Relaxed structures: CoZn on amorphous HfO2

The learned potential PET-MAD made the oxide and the electrode by melting and quenching. DFT then relaxed the atoms toward forces of 0.1 eV/Å.

A periodic stack of oxide and electrode (Co46Hf42O84Zn46), relaxed in r2SCAN:
218
Lattice="10.5 0 0 0 10.5 0 0 0 25.9827" pbc="T T T"
O 8.802 2.91 0.013
Hf 3.85 5.563 0.034
Hf 5.394 10.486 0.251
O 6.855 9.059 0.782
O 1.155 2.084 0.937
Hf 6.82 6.9 0.89
O 0.102 7.578 1.07
O 5.466 5.534 1.426
O 8.924 0.576 1.598
O 3.309 4.181 1.569
O 0.482 4.529 1.557
O 3.117 6.761 1.646
O 4.441 9.397 1.678
O 1.774 9.839 1.707
Hf 10.224 9.421 1.994
O 5.953 0.977 2.053
O 8.387 6.26 2.126
Hf 1.858 3.189 2.525
Hf 10.329 6.138 2.478
O 6.347 7.524 2.845
Hf 3.059 8.524 2.779
Hf 6.658 9.519 2.914
Hf 4.23 5.377 3.04
O 8.66 8.663 3
Hf 8.977 1.669 3.363
O 2.829 1.635 3.463
O 1.004 7.623 3.453
Hf 4.846 1.611 3.614
O 10.422 0.082 3.682
O 0.249 2.795 3.742
O 5.142 3.66 3.731
O 2.434 4.628 4.018
O 7.922 3.197 4.061
O 4.001 7.133 4.109
O 7.722 0.395 4.209
Hf 7.899 7.02 4.221
O 5.065 10.139 4.169
O 9.515 5.578 4.29
O 2.319 9.537 4.561
Hf 1.304 0.913 4.981
O 6.345 5.932 5.077
O 7.08 8.725 5.097
Hf 9.518 3.793 5.363
Hf 1.133 8.1 5.431
O 9.707 1.578 5.549
O 5.591 1.782 5.521
O 9.582 8.006 5.454
Hf 6.198 3.793 5.597
Hf 8.931 9.959 5.655
O 2.19 2.426 6.056
Hf 2.325 4.482 6.073
Hf 4.598 6.85 6.058
Hf 5.852 10.182 6.128
O 4.388 4.69 6.181
O 2.447 6.689 6.174
O 0.556 9.952 6.308
O 7.978 4.017 6.523
O 0.402 4.641 6.532
O 4.718 8.677 6.686
O 7.636 10.268 7.106
Zn 2.899 2.361 8.006
Co 4.737 4.418 8.12
Zn 0.969 10.034 8.395
Co 5.809 2.298 8.531
Zn 8.117 3.985 8.528
Zn 0.124 4.88 8.601
Zn 6.494 5.99 8.614
Zn 10.267 2.071 8.782
Co 6.722 0.14 8.862
Zn 4.285 0.345 8.952
Zn 2.716 5.332 9.207
Co 8.84 6.208 9.448
Zn 9.224 10.359 9.393
Zn 0.208 7.866 9.61
Zn 4.699 7.557 9.677
Co 2.033 1.087 9.822
Co 7.96 1.95 9.77
Zn 7.508 8.322 9.755
Co 1.414 3.34 9.956
Co 3.997 2.905 10.075
Zn 2.643 9.101 10.121
Co 6.309 3.771 10.18
Co 4.729 5.3 10.644
Co 5.843 1.45 10.658
Co 0.722 5.739 10.874
Co 5.532 9.521 10.921
Zn 8.962 4.26 11.052
Zn 6.997 6.114 11.058
Co 7.568 10.476 11.141
Co 3.788 0.712 11.345
Zn 10.177 1.67 11.284
Co 2.94 6.831 11.279
Co 2.711 4.426 11.46
Co 9.193 7.051 11.466
Zn 9.642 9.502 11.754
Co 1.441 10.469 11.85
Co 2.179 2.215 11.854
Co 5.171 7.271 12.147
Co 7.358 8.329 12.225
Zn 7.732 2.113 12.253
Co 0.561 3.866 12.294
Co 4.505 2.79 12.445
Zn 1.054 7.978 12.358
Zn 3.602 9.175 12.473
Zn 6.473 4.298 12.666
Co 4.172 5.389 12.945
Co 5.649 0.643 12.961
Co 1.882 5.752 13.098
Co 10.116 5.88 13.089
Co 7.858 6.282 13.395
Co 7.766 10.142 13.466
Co 8.847 4.001 13.614
Zn 2.727 0.736 13.71
Co 9.425 7.995 13.712
Co 5.721 8.903 13.75
Zn 0.248 2.087 13.883
Zn 2.654 3.378 13.945
Zn 0.135 10.069 13.972
Zn 3.438 7.58 14.216
Co 5.716 6.442 14.31
Co 6.874 2.428 14.52
Co 5.03 4.013 14.613
Co 4.671 1.728 14.792
Co 0.927 7.03 14.781
Zn 0.488 4.5 14.877
Zn 8.745 0.969 15.149
Co 7.143 4.746 15.052
Zn 7.582 8.116 15.138
Co 4.093 9.966 15.193
Co 6.357 0.156 15.291
Zn 2.948 5.441 15.287
Co 9.236 6.199 15.489
Zn 1.816 9.17 15.68
Zn 8.895 3.264 15.974
Co 9.836 8.762 15.956
Zn 5.374 8.177 16.099
Zn 2.634 1.085 16.341
Zn 3.672 3.301 16.521
Zn 0.223 0.461 16.636
Zn 5.156 5.564 16.626
Co 6.128 3.264 16.743
Co 3.182 7.395 16.7
Zn 0.998 2.866 16.872
Zn 8.045 9.954 17.021
Co 5.015 1.133 17.052
Zn 0.85 7.38 17.208
Zn 7.659 5.087 17.3
Zn 10.292 4.975 17.402
Zn 8.714 7.418 17.619
Zn 3.728 9.648 17.56
Zn 2.589 5.373 17.808
O 6.04 2.061 18.39
Zn 4.528 7.507 18.534
O 8.301 10.373 19.072
Hf 4.237 2.701 19.241
Hf 6.387 0.339 19.478
O 0.209 5.232 19.537
O 7.906 7.037 19.566
O 2.986 4.421 19.703
O 5.696 8.978 19.663
Hf 1.071 3.406 19.833
O 2.47 1.897 19.892
O 5.229 6.364 19.91
Hf 10 10.415 20.101
O 1.476 9.835 20.349
O 10.277 1.902 20.431
O 4.712 0.979 20.555
Hf 9.277 6.047 20.62
O 5.327 3.762 20.711
O 9.934 8.33 20.845
Hf 6.45 7.629 20.922
O 8.501 4.255 21.011
O 7.149 1.328 21.191
Hf 4.081 5.415 21.211
Hf 2.979 0.414 21.258
Hf 1.399 8.117 21.546
O 2.329 6.344 21.642
Hf 6.96 3.25 21.71
O 1.059 3.555 21.864
O 7.121 9.316 21.989
O 9.73 0.134 22.082
O 3.145 9.044 22.186
O 8.018 6.891 22.265
O 10.434 6.173 22.379
O 5.012 7.012 22.408
Hf 10.148 2.149 22.606
O 3.516 4.31 22.835
Hf 9.006 8.738 22.826
O 2.661 1.406 22.913
Hf 6.758 0.475 23.153
Hf 1.516 5.061 23.216
O 5.629 2.293 23.29
O 7.173 4.499 23.314
O 0.609 8.629 23.256
O 8.22 2.102 23.366
O 10.01 3.939 23.737
Hf 8.834 5.733 23.862
Hf 4.101 8.126 23.893
Hf 3.759 2.682 24.059
O 5.289 9.797 24.204
O 8.252 10.07 24.178
O 2.63 6.59 24.482
O 9.179 7.623 24.54
O 0.234 1.554 24.561
O 2.152 3.806 24.878
Hf 6.939 3.455 24.986
O 0.297 5.716 25.022
Hf 0.745 7.76 25.144
O 2.495 9.08 25.085
O 4.989 3.934 25.301
O 6.81 1.294 25.408
O 5.114 7.091 25.39
Hf 8.936 0.875 25.554
O 3.695 1.175 25.647
O 7.67 5.409 25.567
Hf 0.24 3.59 25.702
Hf 1.825 0.324 25.895
O 10.428 9.847 25.887

A periodic stack of oxide and electrode (Co46Hf42O84Zn46), relaxed in r2SCAN:
218
Lattice="10.5 0 0 0 10.5 0 0 0 25.8129" pbc="T T T"
Hf 5.311 3.218 0.082
O 6.633 8.824 0.174
O 4.407 1.188 0.266
O 9.154 8.033 0.348
Hf 7.241 0.238 0.385
O 0.8 5.793 0.947
O 6.816 2.086 1.042
Hf 2.234 7.479 0.968
O 3.507 9.118 1.085
O 3.796 3.252 1.552
O 8.887 10.462 1.59
O 2.119 0.972 1.682
Hf 5.215 8.279 1.673
O 6.635 6.768 1.772
Hf 0.109 1.338 1.916
O 9.137 3.3 1.873
O 3.814 6.576 1.912
O 5.932 4.262 2.056
O 5.877 10.24 2.179
Hf 4.036 1.308 2.277
O 1.078 8.334 2.297
Hf 9.603 8.484 2.372
Hf 10.38 4.803 2.468
O 9.137 6.456 2.702
O 0.839 2.967 2.931
Hf 7.325 3.058 2.855
Hf 4.059 4.787 2.861
O 7.878 8.635 3.419
O 2.023 5.289 3.479
O 0.086 0.128 3.569
Hf 7.168 6.599 3.733
O 5.709 1.743 3.767
O 5.428 8.009 3.844
O 3.339 0.143 3.868
O 8.294 1.54 3.983
O 3.447 2.877 4.05
Hf 7.011 10.408 4.009
O 7.814 4.596 4.135
O 5.146 5.293 4.499
O 10.439 4.787 4.596
O 0.057 8.072 4.617
Hf 1.666 3.411 4.746
Hf 1.584 9.798 4.759
O 2.616 7.971 4.946
Hf 1.294 6.403 5.116
Hf 4.283 1.294 5.364
O 1.227 1.613 5.382
Hf 9.68 1.096 5.501
O 8.018 6.933 5.534
Hf 4.449 8.545 5.529
O 5.66 10.27 5.491
O 8.327 10.034 5.62
Hf 8.785 4.884 5.988
O 2.358 4.941 6.139
Hf 9.345 8.374 6.282
O 0.261 9.955 6.279
O 3.193 10.185 6.285
O 9.271 2.894 6.38
Hf 4.918 4.913 6.478
O 4.408 2.885 6.582
O 10.288 6.325 6.554
O 6.866 4.748 6.717
O 4.7 6.984 6.677
Zn 2.079 4.949 8.387
Zn 2.889 10.161 8.383
Zn 9.092 2.516 8.468
Zn 3.786 2.553 8.51
Zn 7.294 5.483 8.569
Zn 10.367 6.54 8.588
Zn 4.782 7.828 8.559
Zn 7.196 8.466 8.953
Zn 9.689 8.816 9.11
Zn 8.221 0.293 9.287
Zn 1.801 7.935 9.34
Zn 0.333 0.485 9.404
Zn 5.102 4.492 9.537
Zn 5.184 0.27 9.56
Zn 6.809 2.392 9.69
Zn 0.816 2.86 9.767
Zn 9.519 4.593 9.846
Co 2.683 1.272 10.167
Co 6.026 6.652 10.22
Co 8.485 6.76 10.218
Zn 3.546 6.276 10.26
Co 3.76 8.944 10.337
Co 2.85 3.9 10.363
Co 1.136 5.706 10.536
Co 4.726 2.374 10.782
Co 8.916 2.5 10.95
Zn 7.244 4.72 11.076
Zn 1.73 9.84 11.234
Zn 0.122 7.825 11.305
Zn 5.88 8.769 11.275
Zn 8.357 8.896 11.39
Zn 6.999 0.527 11.561
Co 0.473 3.961 11.969
Co 4.565 4.25 11.996
Co 2.522 7.6 11.96
Zn 4.137 0.404 12.107
Zn 0.6 1.529 12.06
Co 9.504 5.852 12.114
Co 2.795 2.646 12.241
Co 6.679 2.74 12.323
Co 4.791 6.538 12.336
Co 7.153 6.871 12.372
Co 2.398 5.226 12.523
Co 8.674 3.884 12.88
Zn 10.235 9.8 12.852
Zn 8.781 1.482 13.246
Co 4.41 8.733 13.154
Co 6.313 4.912 13.387
Co 9.146 7.761 13.533
Co 6.921 8.97 13.465
Co 0.898 7.093 13.584
Zn 4.734 2.494 13.802
Zn 2.15 9.263 13.82
Co 2.454 1.171 13.939
Co 6.556 0.852 13.971
Co 10.474 5.023 14.036
Co 3.221 7.023 14.112
Zn 1.597 3.339 14.267
Zn 4.059 4.835 14.334
Co 5.753 7.142 14.385
Zn 8.26 5.681 14.505
Co 4.417 0.147 14.604
Co 0.274 0.822 14.629
Co 7.069 3.149 14.669
Co 8.584 9.956 14.71
Zn 9.508 3.036 15.11
Co 0.078 8.933 15.156
Co 1.786 5.642 15.302
Co 7.924 7.88 15.52
Co 4.149 8.579 15.527
Co 10.219 6.744 15.628
Co 6.337 9.747 15.604
Co 6.289 5.424 15.815
Co 8.175 1.225 15.934
Co 3.467 1.916 15.955
Co 1.926 7.842 15.984
Co 2.019 10.263 15.972
Zn 5.878 1.593 16.261
Co 4.896 3.779 16.328
Co 3.972 6.17 16.346
Co 2.669 4.031 16.5
Zn 1.166 2.102 16.552
Zn 0.092 4.594 16.736
Zn 10.162 0.065 16.886
Zn 5.972 7.643 16.878
Zn 7.523 3.589 16.996
Zn 4.243 10.37 17.091
Zn 8.345 6.032 17.157
Zn 7.856 9.671 17.385
Zn 1.968 6.001 17.841
Zn 3.509 8.085 17.838
Zn 5.39 5.357 18.118
Hf 3.813 2.335 18.543
O 4.179 0.452 19.108
O 7.018 10.178 19.293
O 8.928 2.732 19.423
O 2.142 2.827 19.438
O 5.637 2.77 19.484
O 4.231 8.21 19.773
Hf 7.346 1.617 19.904
O 4.657 5.267 19.923
O 1.851 6.162 19.875
O 0.399 0.492 20.039
Hf 0.4 2.471 20.197
Hf 8.356 4.697 20.156
O 7.356 6.42 20.159
O 10.311 4.665 20.3
Hf 5.366 9.83 20.289
Hf 3.499 6.692 20.841
O 9.617 7.921 20.852
Hf 5.147 3.861 21.271
O 8.665 0.843 21.45
O 7.258 3.394 21.368
Hf 0.391 6.319 21.371
Hf 10.067 9.858 21.399
O 6.067 0.919 21.457
O 1.809 7.866 21.654
Hf 7.786 7.461 21.837
O 3.797 2.572 21.864
O 6.118 8.728 21.892
O 0.806 2.488 22.157
O 8.774 5.619 22.167
O 3.567 5.067 22.251
O 5.999 5.188 22.643
O 1.115 5.134 22.831
O 4.09 7.448 22.856
O 8.696 9.089 22.913
Hf 7.338 1.264 23.069
Hf 2.497 3.397 23.057
O 0.567 10.205 23.135
O 8.831 2.783 23.461
Hf 7.654 4.408 23.578
Hf 2.225 8.174 23.569
O 0.143 7.416 23.694
O 7.049 7.259 23.804
Hf 5.491 8.775 23.926
Hf 0.051 1.84 24.025
O 6.349 2.759 24.035
Hf 4.572 5.758 24.041
O 3.591 9.616 24.092
O 2.232 1.684 24.189
O 6.256 0.092 24.274
Hf 9.878 9.198 24.57
O 8.688 0.527 24.657
O 3.825 3.99 24.655
Hf 0.399 5.546 24.718
O 0.61 3.569 24.837
O 2.44 6.54 24.827
O 8.846 5.442 24.981
O 6.295 5 25.227
O 4.995 7.279 25.373
O 1.397 8.925 25.375
Hf 2.57 0.282 25.533
Hf 7.412 6.792 25.727
O 0.397 0.733 25.764

A periodic stack of oxide and electrode (Co46Hf42O84Zn46), relaxed in r2SCAN:
218
Lattice="10.5 0 0 0 10.5 0 0 0 25.9657" pbc="T T T"
Hf 5.178 4.008 0.029
O 6.233 0.602 0.055
Hf 1.292 4.01 0.243
Hf 2.306 10.012 0.623
Hf 5.937 9.218 0.812
O 7.042 4.807 0.855
O 8.137 2.112 0.996
Hf 9.826 0.773 1.256
O 10.316 3.198 1.255
O 1.693 5.837 1.3
O 9.378 6.025 1.256
O 7.007 7.504 1.299
O 3.948 0.324 1.369
O 4.396 5.751 1.461
O 5.1 2.832 1.648
O 2.546 3.471 1.789
Hf 6.47 1.444 2.042
Hf 8.635 4.108 2.021
O 2.248 8.473 1.96
O 9.962 9.196 1.971
Hf 0.356 7.332 2.14
O 7.202 10.067 2.287
O 1.497 0.695 2.369
O 4.913 8.438 2.516
Hf 3.403 1.847 2.699
Hf 5.9 6.621 2.66
Hf 2.868 5.119 3.106
O 9.418 0.841 3.342
O 7.497 2.679 3.34
O 6.973 5.101 3.504
O 5.061 0.951 3.668
O 9.622 4.735 3.667
O 1.74 6.825 3.694
Hf 8.546 9.264 3.69
Hf 3.37 8.28 3.824
O 9.769 7.474 3.861
O 4.229 3.642 4.048
O 7.288 7.683 3.973
O 4.304 6.4 4.105
Hf 0.786 0.545 4.318
O 2.456 1.701 4.528
O 1.74 4.281 4.54
O 1.953 9.41 4.689
Hf 8.36 6.095 4.776
Hf 8.3 1.871 4.989
O 7.412 0.005 5.056
Hf 6.086 4.114 5.171
O 10.028 9.576 5.181
O 10.296 2.088 5.395
O 4.714 8.909 5.412
Hf 5.401 0.361 5.513
O 8.293 3.97 5.624
Hf 0.016 4.142 5.627
Hf 0.714 7.859 5.594
O 6.426 2.237 5.794
Hf 3.058 3.172 5.892
O 6.577 6.014 5.891
O 10.077 6.129 5.986
O 2.617 7.226 6.158
O 4.419 4.681 6.379
Hf 4.643 6.83 6.389
O 4.101 1.546 6.615
O 1.46 3.7 6.987
Zn 2.2 6.907 8.237
Co 4.486 5.181 8.356
Zn 4.542 2.276 8.474
Zn 8.698 2.718 8.518
Zn 10.468 8.092 8.525
Zn 6.842 6.419 8.848
Zn 1.483 4.456 8.865
Zn 6.488 3.823 9.017
Zn 9.257 5.151 9.166
Zn 10.358 0.528 9.326
Zn 4.569 7.527 9.331
Zn 8.286 9.281 9.369
Zn 1.93 2.019 9.518
Zn 6.919 1.331 9.577
Zn 5.907 9.638 9.969
Co 3.554 3.555 10.202
Co 2.925 5.781 10.275
Co 0.569 6.462 10.302
Zn 10.212 2.915 10.424
Co 5.195 5.354 10.513
Co 8.737 7.124 10.523
Zn 2.36 8.069 10.589
Zn 2.057 10.391 10.61
Co 10.297 9.029 10.812
Zn 4.257 1.133 10.879
Co 7.442 5.153 10.952
Co 6.356 7.343 11.056
Co 1.434 4.366 11.33
Zn 8.846 0.736 11.367
Zn 5.698 3.17 11.452
Co 9.585 5.101 11.682
Co 4.357 9.235 11.674
Co 4.185 6.919 11.869
Co 6.462 0.916 12.039
Co 2.279 2.296 11.999
Zn 7.722 9.136 11.965
Zn 8.114 2.997 12.18
Co 3.686 4.615 12.293
Co 10.171 7.272 12.35
Zn 0.563 0.641 12.371
Co 1.939 6.435 12.448
Co 1.351 8.904 12.589
Co 0.016 3.027 12.805
Co 7.928 6.859 12.852
Co 2.942 0.128 12.98
Zn 6.112 5.263 12.951
Co 5.777 8.006 13.226
Zn 4.168 2.131 13.438
Co 9.679 9.301 13.485
Co 1.97 3.945 13.663
Co 0.217 5.412 13.688
Co 7.936 0.498 13.807
Zn 3.303 8.375 13.803
Zn 5.383 10.366 14.038
Co 4.464 6.386 14.115
Zn 6.514 2.397 14.227
Co 9.969 1.205 14.335
Zn 8.427 4.803 14.326
Co 0.824 7.609 14.443
Co 7.489 8.864 14.441
Co 1.783 1.776 14.45
Zn 4.159 4.123 14.835
Co 2.337 5.961 14.797
Co 1.076 9.997 14.807
Co 9.098 7.281 14.87
Co 10.444 3.416 15.009
Co 6.697 6.625 15.109
Co 3.292 10.398 15.307
Co 5.109 8.363 15.561
Co 9.367 9.821 15.762
Co 4.785 1.952 15.903
Zn 8.422 2.32 15.875
Co 0.156 5.652 15.92
Co 7.043 0.296 15.968
Co 2.481 8.252 16.041
Zn 6.381 4.264 16.067
Zn 1.929 3.894 16.271
Co 4.204 6.108 16.328
Co 0.266 1.533 16.484
Zn 8.495 5.846 16.807
Zn 0 7.899 16.756
Zn 7.469 8.515 16.801
Zn 2.64 1.592 16.944
Zn 4.964 10.321 17.041
Zn 1.185 9.998 17.335
Zn 9.982 3.767 17.419
Zn 4.23 3.851 17.444
Zn 1.992 6.254 17.393
Zn 6.198 6.395 17.567
Zn 6.424 1.998 17.661
Zn 8.812 0.596 17.774
Zn 4.099 7.988 17.777
O 4.368 4.153 19.387
O 1.311 6.483 19.548
O 1.036 9.941 19.49
O 6.76 6.055 19.72
O 4.167 7.855 19.697
O 6.549 2.491 19.801
O 9.749 4.067 19.758
O 8.99 1.004 19.933
Hf 0.504 1.306 19.88
O 1.937 2.854 19.914
O 4.062 0.693 20.216
Hf 7.793 4.221 20.222
Hf 1.153 4.605 20.306
Hf 4.652 5.918 20.37
O 9.337 8.143 20.401
Hf 0.825 8.178 20.437
Hf 4.441 2.601 20.682
O 6.603 9.639 20.667
Hf 7.497 7.727 20.863
Hf 4.48 9.403 20.953
Hf 7.413 1.068 21.214
O 2.992 5.282 21.434
O 5.698 4.506 21.63
O 2.496 8.986 21.552
O 0.608 1.388 21.844
O 8.348 5.663 21.824
O 5.404 7.315 21.774
O 7.958 3.046 21.915
O 5.61 1.613 22.176
O 0.676 4.548 22.27
O 0.597 7.44 22.415
O 3.353 2.767 22.493
O 7.571 8.102 22.788
O 4.754 9.655 23.044
Hf 7.077 4.502 23.13
O 7.87 0.401 23.158
Hf 2.515 4.541 23.29
Hf 10.036 5.924 23.324
Hf 1.913 8.684 23.447
Hf 4.192 1.271 23.62
O 0.12 9.779 23.568
Hf 5.464 7.853 23.726
Hf 0.657 1.317 23.808
O 3.332 7.085 23.793
Hf 8.744 9.198 24.054
O 2.562 0.115 24.174
O 8.638 4.99 24.419
O 9.549 2.207 24.476
O 1.676 2.987 24.506
O 6.133 5.937 24.462
O 6.591 3.207 24.601
O 1.08 5.499 24.651
O 9.416 7.396 24.716
Hf 7.756 1.566 24.874
O 4.306 2.39 25.14
O 6.938 8.496 25.082
O 3.473 4.863 25.181
O 1.692 8.299 25.5
Hf 7.887 6.452 25.745
O 4.427 8.312 25.734
O 8.788 10.381 25.71
O 0.838 0.717 25.945
Hf 3.056 6.802 25.874

A periodic stack of oxide and electrode (Co46Hf42O84Zn46), relaxed in r2SCAN:
218
Lattice="10.5 0 0 0 10.5 0 0 0 25.7816" pbc="T T T"
O 9.227 8.591 0.028
O 4.913 0.631 0.164
Hf 5.951 4.599 0.293
Hf 3.806 7.273 0.492
Hf 3.477 2.162 0.599
Hf 7.664 7.328 0.561
O 1.611 1.389 0.81
O 7.446 0.065 1.007
O 9.573 6.356 1.11
O 5.772 8.007 1.131
O 9.448 3.038 1.169
O 0.912 9.438 1.271
O 2.036 6.584 1.439
O 3.491 9.05 1.48
Hf 7.613 2.078 1.8
O 7.231 5.581 1.793
O 4.511 5.697 1.797
Hf 9.487 9.74 1.834
Hf 5.399 9.975 1.765
O 5.772 3.312 2.014
O 3.17 3.39 2.298
Hf 9.39 4.764 2.271
O 8.222 8.271 2.414
O 3.765 0.872 2.499
Hf 2.133 10.052 2.783
O 9.076 0.899 2.878
Hf 2.565 5.36 2.899
O 0.743 4.229 2.989
O 6.293 1.116 3.19
O 8.066 3.495 3.274
Hf 5.882 5.287 3.337
Hf 4.549 2.434 3.691
O 0.056 9.275 3.668
O 5.387 9.274 3.689
O 1.335 1.022 4.024
O 9.134 5.79 3.998
O 4.07 5.967 4.281
Hf 8.273 7.684 4.296
O 2.735 8.834 4.251
Hf 1.229 2.938 4.459
O 1.469 6.287 4.491
O 6.461 6.848 4.477
O 5.906 3.773 4.666
O 3.105 3.647 4.819
Hf 9.71 0.412 4.851
Hf 4.532 7.914 4.913
O 8.107 9.577 4.872
Hf 6.264 0.038 5.114
O 9.849 2.486 5.069
O 4.641 1.249 5.315
Hf 7.842 3.214 5.287
Hf 1.199 8.171 5.536
O 9.676 7.547 5.718
O 7.747 1.318 5.772
Hf 10.101 5.548 5.837
O 1.047 4.143 6.143
O 5.549 8.99 6.215
Hf 2.734 5.359 6.329
O 0.366 9.929 6.264
O 8.483 4.628 6.445
O 3.163 7.492 6.387
O 1.009 6.57 6.929
Zn 4.508 1.312 7.332
Zn 5.177 3.694 7.971
Co 5.276 9.319 8.047
Zn 6.872 1.786 8.223
Zn 10.42 10.059 8.2
Co 3.574 7.689 8.363
Zn 7.626 9.861 8.566
Co 3.581 5.263 8.721
Zn 3.146 10.317 8.674
Zn 1.282 6.638 8.845
Zn 9.13 1.523 9.342
Zn 3.233 2.483 9.407
Zn 5.795 7.182 9.358
Zn 8.41 7.628 9.363
Zn 1.447 4.252 9.537
Zn 7.697 3.774 9.604
Zn 9.611 5.444 9.727
Zn 5.546 0.262 9.864
Zn 1.049 0.902 9.918
Zn 1.778 8.969 10.152
Zn 5.529 4.815 10.262
Co 4.328 8.798 10.495
Zn 3.024 6.741 10.618
Zn 9.083 9.662 10.633
Co 7.483 6.065 10.894
Zn 0.133 7.3 10.949
Co 3.256 0.476 11.03
Zn 5.294 2.471 10.997
Zn 9.75 3.386 11.069
Co 3.323 4.306 11.208
Zn 7.462 1.273 11.342
Co 1.657 2.658 11.454
Zn 6.69 8.619 11.485
Co 9.944 1.149 11.779
Co 1.047 5.024 11.846
Co 5.194 6.605 11.819
Co 5.24 0.107 12.242
Co 7.311 3.879 12.183
Co 9.306 5.497 12.312
Co 0.217 9.378 12.331
Co 8.773 7.799 12.39
Co 2.755 8.925 12.447
Co 1.646 0.584 12.607
Zn 3.657 2.076 12.793
Co 5.022 4.265 12.753
Zn 3.033 6.257 12.967
Co 8.304 10.128 13.009
Co 7.119 6.067 13.192
Co 6.083 2.037 13.337
Co 0.877 7.375 13.279
Co 0.17 2.957 13.36
Zn 5.049 8.433 13.374
Co 8.387 2.078 13.488
Co 2.332 3.927 13.463
Co 10.225 0.645 13.974
Co 0.487 5.196 14.093
Co 8.75 4.305 14.221
Zn 3.745 10.498 14.242
Co 9.164 6.616 14.331
Co 7.456 8.267 14.311
Co 9.767 8.846 14.448
Co 6.242 10.344 14.423
Co 6.512 4.069 14.5
Zn 5.008 6.056 14.512
Co 1.447 9.503 14.473
Co 1.868 1.652 14.623
Zn 4.141 3.174 14.956
Co 2.543 5.582 15.236
Co 9.588 2.476 15.409
Zn 3.11 7.959 15.351
Zn 8.392 0.091 15.52
Co 0.698 7.153 15.527
Co 7.254 6.063 15.647
Zn 6.739 1.951 15.721
Co 1.35 3.674 15.691
Zn 5.903 8.129 16.095
Zn 0.367 0.562 16.275
Zn 9.922 5.242 16.345
Zn 8.848 7.746 16.441
Co 2.638 10.215 16.438
Zn 5.088 0.14 16.545
Co 5.566 4.412 16.503
Zn 7.905 3.898 16.735
Co 3.296 4.23 16.949
Co 4.386 6.295 16.885
Zn 2.402 2.03 17.079
Zn 0.921 8.722 17.199
Zn 1.844 6.154 17.45
Zn 10.44 3.012 17.563
Zn 4.957 2.444 17.805
Zn 4.002 8.555 17.833
Co 3.495 0.431 18.377
O 9.809 1.633 18.73
O 0.591 8.967 19.161
Hf 4.176 6.016 19.422
Hf 0.702 0.398 19.633
O 1.927 5.986 19.587
Hf 7.909 1.764 19.741
O 5.864 2.142 19.666
O 8.17 3.724 19.656
O 3.471 4.1 20.019
O 4.289 7.973 19.978
Hf 0.346 7.199 20.128
O 6.665 10 20.079
O 2.898 0.592 20.182
O 8.779 7.431 20.2
O 5.831 5.106 20.313
O 9.181 0.127 20.5
Hf 4.674 9.856 20.618
Hf 7.85 5.459 20.656
Hf 1.609 4.17 20.889
O 10.198 5.284 20.961
O 0.71 2.37 21.052
Hf 4.917 3.178 21.094
Hf 7.803 8.962 21.312
O 0.894 10.461 21.629
O 1.199 7.658 21.743
O 7.939 1.96 21.756
O 7.11 7.029 21.965
O 4.705 1.109 22.079
Hf 2.506 1.052 22.285
Hf 9.826 1.135 22.272
O 3.074 3.098 22.255
O 3.37 9.548 22.344
O 5.905 9.129 22.387
O 8.075 4.616 22.453
O 4.047 6.358 22.587
O 1.493 4.874 22.739
O 5.614 3.781 22.877
O 8.853 9.915 22.927
Hf 9.96 5.026 23.137
Hf 2.642 7.772 23.051
Hf 7.291 2.902 23.512
Hf 5.868 7.114 23.528
O 0.836 1.307 23.728
O 9.432 2.853 23.716
O 9.881 6.829 23.782
Hf 3.335 4.581 23.924
Hf 4.952 10.36 23.863
O 6.775 0.931 24.006
O 3.071 0.624 24.322
O 4.286 8.39 24.479
O 1.393 8.571 24.539
O 2.368 6.338 24.702
O 6.901 8.562 24.689
Hf 8.132 10.111 24.794
O 7.144 5.965 24.926
O 4.752 5.864 24.964
O 0.054 4.776 25.109
O 2.17 3.376 25.155
O 4.553 3.411 25.229
Hf 1.277 10.411 25.215
Hf 0.22 2.762 25.38
Hf 0.431 6.863 25.458
O 9.803 0.589 25.608
O 7.244 3.107 25.591
